Relaxed structures: P4/nmm ZrSiS(001) on P4/nmm ZrS(001)

1 cell of ZrSiS(001) on 1 of ZrS(001), with [010] along [100]; the film is strained by +1.4% and +1.4% in the plane and −0.7% along its normal. The learned potential PET-MAD placed the film on the substrate, for up to three pairs of terminations. DFT then relaxed up to 6 Å on each side of the interface, with the rest of the substrate held and the rest of the film rigid, and the same atoms of each slab alone.

The interface (10 S, 4 Si and 10 Zr atoms), relaxed in r2SCAN+rVV10:
24
Lattice="3.592 0 0 0 3.592 0 0 0 44.8" pbc="T T F"
S 1.79 3.582 6.931
Zr 3.586 1.785 7.655
Zr 1.796 3.581 9.599
S 0.001 1.786 10.309
S 1.796 0 12.628
Zr 0 1.796 13.25
Zr 1.796 0 15.317
S 0 1.796 15.94
S 1.8 0.002 18.232
Zr 0.005 1.798 18.759
Zr 1.806 0 20.887
S 0.01 1.797 21.382
S 1.805 0.003 23.65
Zr 0.009 1.799 24.588
Si 0.011 0.003 26.728
Si 1.806 1.799 26.728
Zr 1.808 0.003 28.899
S 0.012 1.798 29.766
S 1.808 0.001 31.734
Zr 0.012 1.798 32.601
Si 0.009 0.001 34.75
Si 1.806 1.801 34.752
Zr 1.807 0.005 36.902
S 0.012 1.801 37.832

The strained slab of P4/nmm ZrSiS(001) alone (4 S, 4 Si and 4 Zr atoms), relaxed in r2SCAN+rVV10:
12
Lattice="3.592 0 0 0 3.592 0 0 0 28" pbc="T T F"
S 1.821 0.002 6.887
Zr 0.025 1.798 7.824
Si 0.025 0.001 9.982
Si 1.821 1.797 9.982
Zr 1.821 0.001 12.155
S 0.025 1.797 13.022
S 1.821 0 14.99
Zr 0.025 1.796 15.857
Si 1.819 1.799 18.008
Si 0.021 3.592 18.006
Zr 1.82 0.004 20.158
S 0.024 1.8 21.088
